Relaxed surfaces of PtAu2Pd6Cd9 (Cmmm)

Miller indices refer to the conventional cell with roughly a = 12.9 Å, b = 4.3 Å, c = 11.0 Å. A slab's termination, or an adsorbate's site, needn't be the most stable one. Unless it was free, the lattice is the bulk crystal's, which may come from another functional.

A (313) slab with H added as an adsorbate (8 Au, 36 Cd, 1 H, 24 Pd and 4 Pt atoms), relaxed in r2SCAN with the first 36 atoms held:
73
Lattice="9.1254 0 0 0.0022 14.4751 0 0 0 21.6083" pbc="T T F"
Cd 1.503 3.595 5.609
Cd 4.566 3.529 5.703
Cd 7.611 3.591 5.723
Au 3.015 6.073 5.907
Au 6.083 6.065 5.944
Cd 1.501 8.539 5.894
Cd 7.624 8.513 5.888
Cd 4.569 8.571 5.888
Cd 1.524 13.32 5.954
Cd 4.563 13.323 5.964
Cd 7.609 13.338 5.953
Pt 0.024 6.084 6.107
Pd 3.032 10.918 6.222
Pd 6.106 10.917 6.225
Pd 9.12 10.925 6.222
Pd 3.014 1.247 6.268
Pd 6.082 1.236 6.262
Pd 0.028 1.255 6.276
Au 0.029 3.954 8.126
Au 3.046 3.966 8.131
Pt 6.058 3.968 8.142
Pd 3.059 8.819 8.288
Pd 6.082 8.825 8.295
Pd 9.115 8.819 8.288
Pd 0.002 13.604 8.333
Pd 3.043 13.591 8.342
Pd 6.089 13.601 8.342
Cd 4.575 6.437 8.406
Cd 7.592 6.437 8.399
Cd 1.528 6.473 8.419
Cd 4.559 1.539 8.541
Cd 7.589 1.552 8.513
Cd 1.519 11.225 8.485
Cd 4.567 11.23 8.479
Cd 7.609 11.231 8.493
Cd 1.542 1.508 8.58
Cd 7.595 4.209 10.528
Cd 1.528 4.165 10.594
Cd 4.57 4.196 10.562
Cd 1.522 8.982 10.621
Cd 4.565 8.985 10.636
Cd 7.609 8.987 10.628
Cd 7.609 13.743 10.713
Cd 1.534 13.778 10.725
Cd 4.558 13.776 10.693
Pd 0.002 6.608 10.777
Pd 3.037 6.61 10.763
Pd 6.092 6.618 10.762
Pd 0.014 11.395 10.822
Pd 3.044 11.397 10.819
Pd 6.077 11.402 10.822
Au 9.101 1.717 11.022
Pt 3.067 1.768 10.985
Au 6.083 1.77 10.99
Pd 3.047 4.526 12.839
Pd 6.113 4.518 12.838
Pd 9.1 4.51 12.833
Pd 0.01 9.309 12.89
Pd 3.024 9.31 12.89
Pd 6.099 9.309 12.891
Cd 4.568 6.913 13.143
Pt 9.12 14.194 13.14
Cd 1.522 6.895 13.158
Cd 7.606 6.914 13.158
Cd 4.565 11.638 13.231
Cd 1.514 11.711 13.217
Cd 7.622 11.689 13.212
Au 3.097 14.174 13.177
Au 6.07 14.165 13.225
Cd 1.529 2.193 13.416
Cd 4.566 2.25 13.43
Cd 7.611 2.193 13.527
H 0.033 13.772 14.66

A (313) slab with H added as an adsorbate (8 Au, 36 Cd, 1 H, 24 Pd and 4 Pt atoms), relaxed in r2SCAN with the first 36 atoms held:
73
Lattice="9.1254 0 0 0.0022 14.4751 0 0 0 21.6083" pbc="T T F"
Cd 1.503 3.595 5.609
Cd 4.566 3.529 5.703
Cd 7.611 3.591 5.723
Au 3.015 6.073 5.907
Au 6.083 6.065 5.944
Cd 1.501 8.539 5.894
Cd 7.624 8.513 5.888
Cd 4.569 8.571 5.888
Cd 1.524 13.32 5.954
Cd 4.563 13.323 5.964
Cd 7.609 13.338 5.953
Pt 0.024 6.084 6.107
Pd 3.032 10.918 6.222
Pd 6.106 10.917 6.225
Pd 9.12 10.925 6.222
Pd 3.014 1.247 6.268
Pd 6.082 1.236 6.262
Pd 0.028 1.255 6.276
Au 0.029 3.954 8.126
Au 3.046 3.966 8.131
Pt 6.058 3.968 8.142
Pd 3.059 8.819 8.288
Pd 6.082 8.825 8.295
Pd 9.115 8.819 8.288
Pd 0.002 13.604 8.333
Pd 3.043 13.591 8.342
Pd 6.089 13.601 8.342
Cd 4.575 6.437 8.406
Cd 7.592 6.437 8.399
Cd 1.528 6.473 8.419
Cd 4.559 1.539 8.541
Cd 7.589 1.552 8.513
Cd 1.519 11.225 8.485
Cd 4.567 11.23 8.479
Cd 7.609 11.231 8.493
Cd 1.542 1.508 8.58
Cd 7.584 4.213 10.519
Cd 1.537 4.16 10.588
Cd 4.573 4.185 10.558
Cd 1.519 8.97 10.628
Cd 4.546 8.958 10.646
Cd 7.629 8.965 10.64
Cd 7.598 13.729 10.694
Cd 1.539 13.768 10.72
Cd 4.56 13.765 10.706
Pd 0.009 6.582 10.773
Pd 3.034 6.587 10.765
Pd 6.089 6.606 10.768
Pd 0.01 11.378 10.819
Pd 3.054 11.37 10.813
Pd 6.071 11.363 10.821
Pt 3.078 1.758 10.988
Au 6.079 1.757 10.992
Au 9.092 1.772 11.003
Pd 3.05 4.418 12.841
Pd 6.113 4.414 12.841
Pd 9.098 4.407 12.832
Pd 6.098 9.236 12.881
Pd 0.04 9.238 12.972
Pd 2.991 9.249 12.967
Pt 9.097 14.069 13.017
Cd 4.57 6.812 13.144
Cd 1.522 6.754 13.165
Cd 7.604 6.817 13.156
Cd 4.568 11.58 13.23
Cd 7.625 11.612 13.225
Cd 1.507 11.67 13.214
Au 3.063 14.092 13.184
Au 6.12 14.084 13.224
Cd 1.517 2.077 13.409
Cd 4.567 2.142 13.45
Cd 7.624 2.084 13.532
H 1.519 8.961 13.906

A (313) slab with S added as an adsorbate (8 Au, 36 Cd, 24 Pd, 4 Pt and 1 S atoms), relaxed in r2SCAN with the first 36 atoms held:
73
Lattice="9.1254 0 0 0.0022 14.4751 0 0 0 21.6083" pbc="T T F"
Cd 1.503 3.595 5.609
Cd 4.566 3.529 5.703
Cd 7.611 3.591 5.723
Au 3.015 6.073 5.907
Au 6.083 6.065 5.944
Cd 1.501 8.539 5.894
Cd 7.624 8.513 5.888
Cd 4.569 8.571 5.888
Cd 1.524 13.32 5.954
Cd 4.563 13.323 5.964
Cd 7.609 13.338 5.953
Pt 0.024 6.084 6.107
Pd 3.032 10.918 6.222
Pd 6.106 10.917 6.225
Pd 9.12 10.925 6.222
Pd 3.014 1.247 6.268
Pd 6.082 1.236 6.262
Pd 0.028 1.255 6.276
Au 0.029 3.954 8.126
Au 3.046 3.966 8.131
Pt 6.058 3.968 8.142
Pd 3.059 8.819 8.288
Pd 6.082 8.825 8.295
Pd 9.115 8.819 8.288
Pd 0.002 13.604 8.333
Pd 3.043 13.591 8.342
Pd 6.089 13.601 8.342
Cd 4.575 6.437 8.406
Cd 7.592 6.437 8.399
Cd 1.528 6.473 8.419
Cd 4.559 1.539 8.541
Cd 7.589 1.552 8.513
Cd 1.519 11.225 8.485
Cd 4.567 11.23 8.479
Cd 7.609 11.231 8.493
Cd 1.542 1.508 8.58
Cd 7.561 4.225 10.54
Cd 1.53 4.138 10.586
Cd 4.583 4.194 10.578
Cd 1.517 8.972 10.609
Cd 4.559 8.978 10.631
Cd 7.616 8.99 10.626
Cd 7.606 13.724 10.676
Cd 1.542 13.802 10.702
Cd 4.556 13.758 10.69
Pd 3.037 6.598 10.758
Pd 6.088 6.619 10.767
Pd 9.123 6.592 10.769
Pd 0.025 11.4 10.836
Pd 3.045 11.381 10.82
Pd 6.068 11.385 10.831
Pt 3.138 1.755 10.995
Au 9.003 1.791 11.035
Au 6.084 1.757 11.063
Pd 3.013 4.498 12.826
Pd 9.104 4.462 12.821
Pd 6.103 4.669 12.892
Pd 0.031 9.267 12.889
Pd 3.001 9.272 12.884
Pd 6.096 9.269 12.883
Pt 9.113 14.02 13.002
Cd 4.536 6.931 13.137
Cd 1.511 6.85 13.151
Cd 7.633 6.934 13.156
Cd 7.636 11.587 13.244
Au 6.104 13.993 13.15
Au 3.055 14.06 13.171
Cd 1.528 2.085 13.337
Cd 1.515 11.646 13.256
Cd 4.55 11.559 13.255
Cd 4.453 2.097 13.462
Cd 7.782 1.872 13.71
S 6.127 3.332 14.84

A (313) slab with S added as an adsorbate (8 Au, 36 Cd, 24 Pd, 4 Pt and 1 S atoms), relaxed in r2SCAN with the first 36 atoms held:
73
Lattice="9.1254 0 0 0.0022 14.4751 0 0 0 21.6083" pbc="T T F"
Cd 1.503 3.595 5.609
Cd 4.566 3.529 5.703
Cd 7.611 3.591 5.723
Au 3.015 6.073 5.907
Au 6.083 6.065 5.944
Cd 1.501 8.539 5.894
Cd 7.624 8.513 5.888
Cd 4.569 8.571 5.888
Cd 1.524 13.32 5.954
Cd 4.563 13.323 5.964
Cd 7.609 13.338 5.953
Pt 0.024 6.084 6.107
Pd 3.032 10.918 6.222
Pd 6.106 10.917 6.225
Pd 9.12 10.925 6.222
Pd 3.014 1.247 6.268
Pd 6.082 1.236 6.262
Pd 0.028 1.255 6.276
Au 0.029 3.954 8.126
Au 3.046 3.966 8.131
Pt 6.058 3.968 8.142
Pd 3.059 8.819 8.288
Pd 6.082 8.825 8.295
Pd 9.115 8.819 8.288
Pd 0.002 13.604 8.333
Pd 3.043 13.591 8.342
Pd 6.089 13.601 8.342
Cd 4.575 6.437 8.406
Cd 7.592 6.437 8.399
Cd 1.528 6.473 8.419
Cd 4.559 1.539 8.541
Cd 7.589 1.552 8.513
Cd 1.519 11.225 8.485
Cd 4.567 11.23 8.479
Cd 7.609 11.231 8.493
Cd 1.542 1.508 8.58
Cd 7.607 4.219 10.532
Cd 4.547 4.193 10.571
Cd 1.519 8.987 10.61
Cd 4.558 8.983 10.629
Cd 7.621 8.99 10.622
Cd 1.546 4.188 10.661
Cd 7.583 13.74 10.661
Cd 4.571 13.77 10.681
Pd 3.046 6.615 10.757
Pd 6.093 6.622 10.763
Pd 9.124 6.606 10.766
Pd 0.009 11.412 10.842
Pd 3.055 11.397 10.834
Pd 6.071 11.375 10.825
Cd 1.542 13.773 10.759
Pt 3.036 1.735 10.999
Au 0.026 1.786 11.043
Au 6.082 1.781 10.952
Pd 6.111 4.5 12.818
Pd 3.094 4.549 12.93
Pd 9.056 4.51 12.919
Pd 6.103 9.248 12.878
Pd 0.025 9.258 12.888
Pd 3.01 9.262 12.884
Pt 8.974 14.01 13.005
Cd 4.576 6.902 13.146
Cd 1.521 6.899 13.155
Cd 7.607 6.899 13.157
Cd 1.514 11.679 13.227
Au 3.269 14.027 13.204
Au 6.134 14.061 13.242
Cd 4.58 11.529 13.266
Cd 7.617 11.569 13.254
Cd 4.581 2.197 13.371
Cd 1.507 1.677 13.543
Cd 7.574 2.105 13.468
S 1.513 3.949 14.595

A (313) slab (8 Au, 36 Cd, 24 Pd and 4 Pt atoms), relaxed in r2SCAN with the first 36 atoms held:
72
Lattice="9.1254 0 0 0.0022 14.4751 0 0 0 21.6083" pbc="T T F"
Cd 1.503 3.595 5.609
Cd 4.566 3.529 5.703
Cd 7.611 3.591 5.723
Au 3.015 6.073 5.907
Au 6.083 6.065 5.944
Cd 1.501 8.539 5.894
Cd 7.624 8.513 5.888
Cd 4.569 8.571 5.888
Cd 1.524 13.32 5.954
Cd 4.563 13.323 5.964
Cd 7.609 13.338 5.953
Pt 0.024 6.084 6.107
Pd 3.032 10.918 6.222
Pd 6.106 10.917 6.225
Pd 9.12 10.925 6.222
Pd 3.014 1.247 6.268
Pd 6.082 1.236 6.262
Pd 0.028 1.255 6.276
Au 0.029 3.954 8.126
Au 3.046 3.966 8.131
Pt 6.058 3.968 8.142
Pd 3.059 8.819 8.288
Pd 6.082 8.825 8.295
Pd 9.115 8.819 8.288
Pd 0.002 13.604 8.333
Pd 3.043 13.591 8.342
Pd 6.089 13.601 8.342
Cd 4.575 6.437 8.406
Cd 7.592 6.437 8.399
Cd 1.528 6.473 8.419
Cd 4.559 1.539 8.541
Cd 7.589 1.552 8.513
Cd 1.519 11.225 8.485
Cd 4.567 11.23 8.479
Cd 7.609 11.231 8.493
Cd 1.542 1.508 8.58
Cd 7.585 4.214 10.52
Cd 1.536 4.168 10.585
Cd 4.569 4.187 10.558
Cd 1.518 8.965 10.619
Cd 4.564 8.961 10.633
Cd 7.611 8.971 10.626
Cd 7.601 13.731 10.7
Cd 1.538 13.768 10.714
Cd 4.555 13.766 10.71
Pd 0.002 6.589 10.781
Pd 3.038 6.594 10.772
Pd 6.09 6.603 10.77
Pd 0.014 11.378 10.826
Pd 3.049 11.368 10.819
Pd 6.068 11.377 10.825
Pt 3.075 1.759 10.983
Au 6.077 1.771 11.005
Au 9.09 1.778 11.001
Pd 3.046 4.429 12.84
Pd 6.111 4.416 12.838
Pd 9.096 4.414 12.831
Pd 0.006 9.229 12.889
Pd 3.025 9.234 12.885
Pd 6.099 9.233 12.887
Pt 9.115 14.074 13.015
Cd 4.568 6.819 13.148
Cd 1.519 6.81 13.162
Cd 7.605 6.826 13.162
Cd 1.504 11.627 13.228
Cd 4.564 11.571 13.233
Cd 7.625 11.615 13.223
Au 3.037 14.081 13.184
Au 6.104 14.085 13.213
Cd 1.512 2.082 13.409
Cd 4.558 2.144 13.445
Cd 7.617 2.08 13.531

A (313) slab (8 Au, 36 Cd, 24 Pd and 4 Pt atoms), relaxed in HSE06+D4 with the first 36 atoms held:
72
Lattice="9.1254 0 0 0.0022 14.4751 0 0 0 21.6083" pbc="T T F"
Cd 1.503 3.595 5.609
Cd 4.566 3.529 5.703
Cd 7.611 3.591 5.723
Au 3.015 6.073 5.907
Au 6.083 6.065 5.944
Cd 1.501 8.539 5.894
Cd 7.624 8.513 5.888
Cd 4.569 8.571 5.888
Cd 1.524 13.32 5.954
Cd 4.563 13.323 5.964
Cd 7.609 13.338 5.953
Pt 0.024 6.084 6.107
Pd 3.032 10.918 6.222
Pd 6.106 10.917 6.225
Pd 9.12 10.925 6.222
Pd 3.014 1.247 6.268
Pd 6.082 1.236 6.262
Pd 0.028 1.255 6.276
Au 0.029 3.954 8.126
Au 3.046 3.966 8.131
Pt 6.058 3.968 8.142
Pd 3.059 8.819 8.288
Pd 6.082 8.825 8.295
Pd 9.115 8.819 8.288
Pd 0.002 13.604 8.333
Pd 3.043 13.591 8.342
Pd 6.089 13.601 8.342
Cd 4.575 6.437 8.406
Cd 7.592 6.437 8.399
Cd 1.528 6.473 8.419
Cd 4.559 1.539 8.541
Cd 7.589 1.552 8.513
Cd 1.519 11.225 8.485
Cd 4.567 11.23 8.479
Cd 7.609 11.231 8.493
Cd 1.542 1.508 8.58
Cd 1.539 4.174 10.535
Cd 4.569 4.185 10.513
Cd 7.586 4.217 10.476
Cd 1.519 8.967 10.593
Cd 4.565 8.965 10.606
Cd 7.611 8.973 10.601
Pd 0.001 6.596 10.741
Pd 3.041 6.6 10.734
Pd 6.089 6.609 10.731
Cd 7.603 13.734 10.653
Cd 1.536 13.771 10.671
Cd 4.557 13.772 10.663
Pd 0.013 11.38 10.803
Pd 3.049 11.37 10.798
Pd 6.071 11.377 10.803
Pt 3.07 1.769 10.954
Au 6.085 1.773 10.955
Au 9.097 1.788 10.959
Pd 3.046 4.388 12.783
Pd 6.111 4.381 12.781
Pd 9.102 4.371 12.77
Pd 3.026 9.205 12.849
Pd 0.009 9.201 12.854
Pd 6.097 9.203 12.853
Pt 9.11 14.043 12.951
Cd 1.52 6.771 13.087
Cd 4.568 6.781 13.074
Cd 7.607 6.787 13.087
Au 3.046 14.06 13.097
Au 6.113 14.062 13.12
Cd 4.564 11.545 13.18
Cd 1.506 11.608 13.176
Cd 7.627 11.586 13.171
Cd 1.514 2.046 13.356
Cd 4.564 2.112 13.386
Cd 7.624 2.049 13.473

A (313) slab with S added as an adsorbate (8 Au, 36 Cd, 24 Pd, 4 Pt and 1 S atoms), relaxed in HSE06+D4 with the first 36 atoms held:
73
Lattice="9.1254 0 0 0.0022 14.4751 0 0 0 21.6083" pbc="T T F"
Cd 1.503 3.595 5.609
Cd 4.566 3.529 5.703
Cd 7.611 3.591 5.723
Au 3.015 6.073 5.907
Au 6.083 6.065 5.944
Cd 1.501 8.539 5.894
Cd 7.624 8.513 5.888
Cd 4.569 8.571 5.888
Cd 1.524 13.32 5.954
Cd 4.563 13.323 5.964
Cd 7.609 13.338 5.953
Pt 0.024 6.084 6.107
Pd 3.032 10.918 6.222
Pd 6.106 10.917 6.225
Pd 9.12 10.925 6.222
Pd 3.014 1.247 6.268
Pd 6.082 1.236 6.262
Pd 0.028 1.255 6.276
Au 0.029 3.954 8.126
Au 3.046 3.966 8.131
Pt 6.058 3.968 8.142
Pd 3.059 8.819 8.288
Pd 6.082 8.825 8.295
Pd 9.115 8.819 8.288
Pd 0.002 13.604 8.333
Pd 3.043 13.591 8.342
Pd 6.089 13.601 8.342
Cd 4.575 6.437 8.406
Cd 7.592 6.437 8.399
Cd 1.528 6.473 8.419
Cd 4.559 1.539 8.541
Cd 7.589 1.552 8.513
Cd 1.519 11.225 8.485
Cd 4.567 11.23 8.479
Cd 7.609 11.231 8.493
Cd 1.542 1.508 8.58
Cd 4.577 4.198 10.533
Cd 7.568 4.232 10.494
Cd 1.536 4.158 10.553
Cd 1.517 8.987 10.587
Cd 4.563 8.991 10.608
Cd 7.614 9.001 10.603
Cd 7.608 13.746 10.638
Cd 4.557 13.779 10.648
Pd 3.041 6.617 10.726
Pd 6.089 6.63 10.727
Pd 9.12 6.609 10.734
Cd 1.54 13.805 10.665
Pd 0.018 11.414 10.808
Pd 3.048 11.393 10.795
Pd 6.071 11.405 10.805
Pt 3.124 1.769 10.965
Au 6.089 1.779 10.997
Au 9.037 1.811 10.977
Pd 3.024 4.496 12.784
Pd 9.097 4.454 12.773
Pd 6.104 4.652 12.824
Pd 0.028 9.277 12.856
Pd 3.004 9.28 12.85
Pd 6.098 9.276 12.852
Pt 9.102 14.062 12.944
Cd 1.511 6.848 13.083
Cd 4.544 6.923 13.073
Cd 7.628 6.925 13.09
Au 6.104 14.021 13.068
Au 3.071 14.086 13.093
Cd 4.552 11.576 13.197
Cd 7.636 11.612 13.187
Cd 1.512 11.679 13.187
Cd 1.527 2.079 13.287
Cd 4.477 2.125 13.384
Cd 7.742 1.934 13.568
S 6.123 3.35 14.779

A (313) slab with S added as an adsorbate (8 Au, 36 Cd, 24 Pd, 4 Pt and 1 S atoms), relaxed in HSE06+D4 with the first 36 atoms held:
73
Lattice="9.1254 0 0 0.0022 14.4751 0 0 0 21.6083" pbc="T T F"
Cd 1.503 3.595 5.609
Cd 4.566 3.529 5.703
Cd 7.611 3.591 5.723
Au 3.015 6.073 5.907
Au 6.083 6.065 5.944
Cd 1.501 8.539 5.894
Cd 7.624 8.513 5.888
Cd 4.569 8.571 5.888
Cd 1.524 13.32 5.954
Cd 4.563 13.323 5.964
Cd 7.609 13.338 5.953
Pt 0.024 6.084 6.107
Pd 3.032 10.918 6.222
Pd 6.106 10.917 6.225
Pd 9.12 10.925 6.222
Pd 3.014 1.247 6.268
Pd 6.082 1.236 6.262
Pd 0.028 1.255 6.276
Au 0.029 3.954 8.126
Au 3.046 3.966 8.131
Pt 6.058 3.968 8.142
Pd 3.059 8.819 8.288
Pd 6.082 8.825 8.295
Pd 9.115 8.819 8.288
Pd 0.002 13.604 8.333
Pd 3.043 13.591 8.342
Pd 6.089 13.601 8.342
Cd 4.575 6.437 8.406
Cd 7.592 6.437 8.399
Cd 1.528 6.473 8.419
Cd 4.559 1.539 8.541
Cd 7.589 1.552 8.513
Cd 1.519 11.225 8.485
Cd 4.567 11.23 8.479
Cd 7.609 11.231 8.493
Cd 1.542 1.508 8.58
Cd 4.545 4.195 10.528
Cd 7.604 4.227 10.489
Cd 1.543 4.183 10.603
Cd 1.518 8.988 10.592
Cd 4.558 8.991 10.606
Cd 7.618 8.997 10.6
Cd 7.585 13.747 10.637
Cd 4.575 13.78 10.649
Pd 3.045 6.622 10.723
Pd 6.09 6.629 10.728
Pd 9.123 6.617 10.73
Cd 1.539 13.782 10.695
Pd 0.009 11.418 10.813
Pd 3.052 11.405 10.808
Pd 6.072 11.383 10.8
Au 6.086 1.804 10.929
Pt 3.042 1.739 10.956
Au 0 1.789 10.98
Pd 6.105 4.458 12.764
Pd 6.098 9.243 12.848
Pd 3.081 4.5 12.867
Pd 9.061 4.471 12.851
Pd 0.018 9.231 12.857
Pd 3.015 9.234 12.853
Pt 9.035 14.029 12.942
Cd 1.519 6.848 13.097
Cd 4.574 6.863 13.078
Cd 7.601 6.866 13.088
Au 3.16 14.035 13.102
Cd 4.567 11.548 13.197
Cd 1.506 11.642 13.172
Cd 7.623 11.589 13.187
Au 6.117 14.071 13.153
Cd 4.573 2.157 13.323
Cd 1.503 1.796 13.432
Cd 7.586 2.074 13.42
S 1.502 4.023 14.557
